Relaxed point defects in Ca2GaSe4 (P21/c)

Each is one defect in a periodic cell, named by the atoms that it adds and removes. Nearby atoms may have rearranged, and its site needn't be the most stable one. Unless it was free, the lattice is the bulk crystal's, which may come from another functional.

Se in place of one Ga atom (Ca32Ga15Se65, charge -5), relaxed in r2SCAN+rVV10:
112
Lattice="0 -11.8541 0 -12.449 0 0.0115 5.0983 0 -18.8845" pbc="T T T"
Se 0.158 -7.424 -18.456
Se 0.111 -1.5 -18.49
Se 3.594 -10.424 -18.42
Se 3.592 -4.492 -18.325
Ca 3.019 -1.484 -17.853
Ca 0.482 -10.405 -17.812
Ca 3.113 -7.489 -17.796
Ca 0.597 -4.506 -17.629
Ga -5.398 -1.016 -17.125
Ga -3.005 -9.81 -17.034
Ga -5.375 -6.914 -17.002
Ga -2.99 -3.891 -17.05
Se -3.056 -1.51 -16.855
Se -3.025 -7.43 -16.839
Se -5.284 -10.48 -16.61
Se -5.281 -4.522 -16.548
Se -7.337 -1.578 -15.956
Se -7.283 -7.509 -15.771
Se 1.818 -11.77 -15.494
Se 1.865 -9.058 -15.48
Se 1.842 -6.166 -15.453
Se 1.845 -2.853 -15.492
Se -1.463 -10.408 -15.353
Se -1.436 -4.479 -15.373
Ca -7.976 -10.468 -15.321
Ca -8.165 -4.505 -15.308
Ca -0.665 -7.517 -14.819
Ca -0.674 -1.524 -14.837
Ca -3.858 -10.484 -13.612
Ca -3.871 -4.456 -13.639
Ca 3.146 -1.521 -13.162
Se -3.32 -7.443 -13.124
Se -3.202 -1.523 -13.102
Ca 3.24 -7.478 -13.019
Se -6.534 -5.53 -12.987
Se -6.48 -9.383 -12.933
Se -6.555 -11.776 -12.836
Se -6.487 -3.138 -12.849
Se 2.651 -4.466 -12.424
Se 2.644 -10.503 -12.327
Se 0.536 -7.541 -11.82
Se -1.668 -4.478 -11.564
Se 0.549 -1.552 -11.643
Se -1.724 -10.407 -11.441
Ga -1.756 -6.871 -11.444
Ga 0.642 -9.914 -11.259
Ga 0.677 -3.947 -11.294
Ga -1.76 -0.941 -11.326
Ca -5.293 -7.468 -10.463
Ca -5.285 -1.527 -10.373
Ca -7.978 -4.598 -10.255
Se -8.261 -7.446 -10.185
Ca -8.035 -10.299 -10.127
Se -8.283 -1.548 -9.89
Se -4.978 -4.463 -9.77
Se -5.027 -10.413 -9.723
Se -2.347 -7.398 -9.241
Se -2.443 -1.482 -9.114
Se 0.98 -4.419 -8.968
Se 0.962 -10.346 -8.919
Ca 0.506 -7.374 -8.582
Ca -2.129 -4.437 -8.464
Ca 0.474 -1.493 -8.393
Ca -2.084 -10.315 -8.242
Ga -7.97 -2.079 -7.591
Ga -5.616 -10.855 -7.47
Se -5.2 -7.475 -7.461
Ga -5.507 -5.139 -7.543
Se -5.684 -1.4 -7.286
Se -7.842 -4.499 -7.112
Se -7.924 -10.11 -6.955
Se -7.836 -7.723 -6.609
Se -9.882 -1.393 -6.402
Se -10.249 -7.468 -6.314
Se -0.91 -8.635 -6.113
Se -0.825 -5.741 -6.102
Se -0.807 -3.082 -6.068
Se -0.8 -0.144 -6.073
Ca -10.608 -4.462 -5.954
Ca 1.536 -10.309 -5.853
Se -4.071 -10.372 -5.761
Se -4.118 -4.332 -5.797
Ca -3.307 -7.244 -5.261
Ca -3.321 -1.454 -5.324
Ca -6.525 -10.187 -4.116
Ca -6.491 -4.378 -4.087
Ca 0.516 -7.332 -3.786
Ca 0.516 -1.504 -3.774
Se -9.138 -11.437 -3.529
Se -5.858 -7.338 -3.493
Se -9.208 -3.267 -3.544
Se -5.927 -1.438 -3.505
Se -9.137 -5.668 -3.437
Se -9.233 -9.049 -3.26
Se 0.026 -10.289 -2.998
Se 0.029 -4.382 -2.91
Se -2.075 -1.398 -2.264
Se -2.024 -7.329 -2.182
Se -4.285 -10.33 -1.998
Ga -1.937 -10.854 -1.853
Se -4.273 -4.421 -1.934
Ga -4.323 -7.945 -1.802
Ga -1.927 -4.938 -1.75
Ga -4.368 -2.038 -1.832
Ca -7.786 -7.355 -0.982
Ca -7.797 -1.415 -1.041
Ca -10.597 -10.281 -0.806
Ca -10.576 -4.393 -0.754
Se -10.777 -1.408 -0.598
Se -7.528 -10.343 -0.378
Se -10.847 -7.326 -0.45
Se -7.573 -4.408 -0.418

Se in place of one Ga atom (Ca32Ga15Se65, charge -6, atomic moments summing to 0.6 μB), relaxed in r2SCAN+rVV10:
112
Lattice="0 -11.8541 0 -12.449 0 0.0115 5.0983 0 -18.8845" pbc="T T T"
Se 0.168 -7.43 -18.471
Se 0.117 -1.497 -18.499
Se 3.553 -10.424 -18.412
Se 3.557 -4.495 -18.325
Ca 3.029 -1.492 -17.88
Ca 0.493 -10.406 -17.823
Ca 3.115 -7.482 -17.805
Ca 0.578 -4.505 -17.661
Ga -2.987 -3.89 -17.056
Ga -5.409 -1.021 -17.096
Ga -3.008 -9.805 -17.045
Ga -5.38 -6.914 -16.99
Se -3.056 -1.506 -16.884
Se -3.024 -7.426 -16.848
Se -5.283 -10.483 -16.601
Se -5.278 -4.519 -16.562
Se -7.36 -1.572 -15.923
Se -7.29 -7.504 -15.741
Se 1.81 -11.781 -15.482
Se 1.854 -9.052 -15.47
Se 1.826 -6.151 -15.452
Se 1.839 -2.856 -15.489
Se -1.471 -10.409 -15.358
Se -1.443 -4.478 -15.369
Ca -7.995 -10.466 -15.324
Ca -8.177 -4.503 -15.324
Ca -0.689 -1.52 -14.89
Ca -0.677 -7.515 -14.829
Ca -3.856 -10.486 -13.624
Ca -3.865 -4.445 -13.649
Ca 3.148 -1.518 -13.15
Se -3.336 -7.438 -13.118
Se -3.184 -1.52 -13.121
Ca 3.222 -7.474 -13.041
Se -6.528 -5.508 -12.991
Se -6.479 -9.404 -12.908
Se -6.538 -11.797 -12.836
Se -6.46 -3.118 -12.84
Se 2.649 -4.464 -12.425
Se 2.636 -10.494 -12.331
Se 0.53 -7.535 -11.828
Se -1.676 -4.48 -11.57
Se 0.553 -1.551 -11.63
Se -1.736 -10.413 -11.458
Ga -1.761 -6.867 -11.442
Ga 0.631 -9.909 -11.251
Ga 0.672 -3.951 -11.281
Ga -1.759 -0.942 -11.329
Ca -5.259 -7.476 -10.447
Ca -5.272 -1.532 -10.368
Ca -7.945 -4.597 -10.281
Ca -8.001 -10.302 -10.163
Se -8.221 -7.448 -10.237
Se -8.254 -1.556 -9.929
Se -4.97 -4.469 -9.765
Se -5.023 -10.42 -9.712
Se -2.361 -7.394 -9.243
Se -2.456 -1.476 -9.118
Se 0.956 -4.427 -8.961
Se 0.934 -10.336 -8.918
Ca 0.467 -7.374 -8.564
Ca -2.124 -4.427 -8.43
Ca 0.452 -1.489 -8.405
Ca -2.082 -10.316 -8.203
Ga -7.981 -2.074 -7.616
Ga -5.624 -10.857 -7.455
Se -5.192 -7.476 -7.464
Ga -5.516 -5.14 -7.536
Se -5.692 -1.405 -7.284
Se -7.861 -4.497 -7.14
Se -7.94 -10.113 -6.953
Se -7.852 -7.71 -6.638
Se -9.9 -1.392 -6.464
Se -10.26 -7.455 -6.349
Se -0.895 -8.649 -6.087
Se -0.815 -5.739 -6.09
Se -0.802 -3.063 -6.059
Se -0.776 -0.134 -6.052
Ca -10.596 -4.444 -5.829
Se -4.141 -4.336 -5.785
Se -4.088 -10.377 -5.748
Ca -10.873 -10.301 -5.741
Ca -3.292 -7.252 -5.262
Ca -3.306 -1.456 -5.303
Ca -6.611 -10.203 -4.1
Ca -6.563 -4.393 -4.064
Ca 0.59 -7.326 -3.737
Ca 0.627 -1.467 -3.722
Se -5.831 -7.347 -3.518
Se -9.203 -3.131 -3.452
Se -5.889 -1.447 -3.532
Se -9.172 -11.583 -3.43
Se -9.158 -5.814 -3.384
Se -9.218 -8.916 -3.304
Se 0.024 -10.273 -2.972
Se 0.032 -4.371 -2.911
Se -2.052 -1.398 -2.263
Se -2.013 -7.328 -2.195
Se -4.293 -10.331 -2.014
Se -4.265 -4.414 -1.958
Ga -1.948 -10.853 -1.855
Ga -4.316 -7.947 -1.817
Ga -1.924 -4.94 -1.763
Ga -4.355 -2.031 -1.84
Ca -7.83 -7.362 -1.056
Ca -7.857 -1.427 -1.149
Ca -10.506 -10.303 -0.877
Ca -10.478 -4.416 -0.849
Se -10.834 -1.426 -0.545
Se -7.511 -10.348 -0.38
Se -10.889 -7.345 -0.413
Se -7.513 -4.419 -0.403
